Relaxed surfaces of LaPdSi2 (Cmcm)

Miller indices refer to the conventional cell with roughly a = 4.3 Å, b = 17.1 Å, c = 4.2 Å. A slab's termination, or an adsorbate's site, needn't be the most stable one. Unless it was free, the lattice is the bulk crystal's, which may come from another functional.

A (131) slab (8 La, 8 Pd and 16 Si atoms), relaxed in r2SCAN:
32
Lattice="6.0724 0 0 1.4113 9.6873 0 0 0 25.2324" pbc="T T F"
Pd 5.315 4.18 8.253
Si 6.755 8.296 8.361
La 2.24 5.559 8.503
Si 1.082 2.589 8.641
Si 3.517 2.583 8.578
La 3.705 9.381 8.762
Si 5.284 6.545 8.927
Pd 5.331 0.949 9.12
Pd 2.363 3.035 10.72
Si 3.816 7.047 10.899
Si 0.72 1.276 11.122
La 5.389 4.172 11.126
Si 4.027 1.3 11.178
La 6.847 8.084 11.457
Si 2.352 5.231 11.658
Pd 3.828 9.305 11.992
Pd 5.494 1.511 13.24
Si 0.898 5.584 13.574
La 2.475 2.731 13.775
La 3.933 6.644 14.106
Si 2.53 9.539 14.11
Si 5.295 9.515 14.055
Si 5.506 3.768 14.334
Pd 6.959 7.78 14.513
Pd 2.58 0.178 16.112
Si 4.039 4.27 16.306
La 5.617 1.434 16.47
Si 2.167 8.226 16.591
La 1.009 5.256 16.73
Si 5.805 8.232 16.655
Si 2.567 2.519 16.872
Pd 4.007 6.635 16.98

A (001) slab (6 La, 6 Pd and 12 Si atoms), relaxed in r2SCAN:
24
Lattice="4.3438 0 0 2.1719 8.5507 0 0 0 26.248" pbc="T T F"
Si 4.344 4.286 7.747
Pd 2.172 3.022 7.807
La 2.172 6.703 7.811
Si 2.172 0.526 7.988
Si 2.172 4.28 9.814
La 4.344 1.791 9.917
Pd 4.344 5.447 9.947
Si 4.344 7.891 10.003
Pd 2.172 3.092 11.976
Si 2.172 0.627 12.079
Si 4.344 4.289 12.115
La 2.172 6.698 12.08
Si 2.172 4.261 14.133
La 4.344 1.853 14.168
Si 4.344 7.923 14.169
Pd 4.344 5.459 14.272
Si 2.172 0.659 16.244
Pd 2.172 3.103 16.301
La 2.172 6.76 16.331
Si 4.344 4.271 16.434
Si 4.344 8.025 18.26
La 4.344 1.848 18.437
Pd 4.344 5.529 18.441
Si 2.172 4.265 18.501

A (110) slab (6 La, 6 Pd and 12 Si atoms), relaxed in r2SCAN:
24
Lattice="4.2432 0 0 0 8.8222 0 0 0 27.3823" pbc="T T F"
La 1.061 6.92 7.992
Si 3.182 4.681 8.406
Pd 1.061 3.498 8.722
Si 1.061 1.078 9.217
Si 3.182 8.707 9.621
Pd 3.182 6.353 10.309
Si 1.061 5.149 10.479
La 3.182 2.769 11.112
La 1.061 8.149 12.039
Si 3.182 5.78 12.702
Pd 1.061 4.567 12.879
Si 1.061 2.198 13.515
Si 3.182 1.01 13.867
Pd 3.182 7.464 14.503
Si 1.061 6.251 14.68
La 3.182 3.881 15.343
La 1.061 0.439 16.27
Si 3.182 6.881 16.903
Pd 1.061 5.677 17.073
Si 1.061 3.323 17.761
Si 3.182 2.13 18.166
Pd 3.182 8.532 18.661
Si 1.061 7.349 18.976
La 3.182 5.111 19.39

A (111) slab (16 La, 16 Pd and 32 Si atoms), relaxed in r2SCAN:
64
Lattice="8.8222 0 0 2.1388 11.9549 0 0 0 27.5979" pbc="T T F"
Si 4.067 1.241 8.112
Si 5.78 10.699 8.1
Si 9.933 6.669 8.826
Si 8.724 0.769 8.885
La 1.777 3.451 8.882
La 2.856 9.437 8.872
Pd 2.132 0.292 9.178
Pd 3.414 6.227 9.247
Pd 5.317 2.761 9.524
Pd 6.467 8.86 9.506
La 7.065 5.64 9.738
La 8.217 11.576 9.826
Si 7.675 2.518 9.96
Si 8.793 8.355 9.961
Si 3.581 1.508 10.74
Si 4.162 4.488 10.717
Si 4.756 7.579 10.669
Si 5.173 10.55 10.719
Si 8.915 3.718 11.648
Si 9.989 9.652 11.671
La 1.783 6.484 11.949
La 0.656 0.516 11.973
Pd 2.466 3.242 12.048
Pd 3.55 9.215 12.03
Pd 5.271 5.848 12.444
Pd 6.32 11.807 12.458
La 5.979 2.619 12.737
La 7.066 8.612 12.718
Si 7.671 5.413 12.869
Si 8.744 11.368 12.943
Si 3.056 1.587 13.828
Si 3.628 4.53 13.77
Si 4.166 7.583 13.789
Si 4.657 10.49 13.809
Si 7.834 0.705 14.729
Si 8.901 6.705 14.655
La 0.705 3.498 14.861
La 1.757 9.461 14.88
Pd 2.502 6.265 15.14
Pd 1.413 0.269 15.154
Pd 4.217 2.876 15.549
La 6.027 5.602 15.625
Pd 5.272 8.857 15.568
La 7.04 11.588 15.649
Si 6.591 2.4 15.95
Si 7.656 8.421 15.926
Si 2.521 1.63 16.881
Si 3.102 4.609 16.858
Si 3.65 7.523 16.879
Si 4.066 10.493 16.929
Si 7.831 3.6 17.638
Si 8.852 9.718 17.637
La 9.427 6.497 17.772
La 8.441 0.478 17.86
Pd 1.367 3.357 18.074
Pd 2.356 9.213 18.092
Pd 4.551 5.825 18.42
Pd 5.408 11.846 18.351
La 4.907 2.667 18.715
Si 6.782 5.349 18.713
La 5.966 8.635 18.726
Si 7.712 11.403 18.772
Si 2.616 4.877 19.486
Si 3.042 7.374 19.498
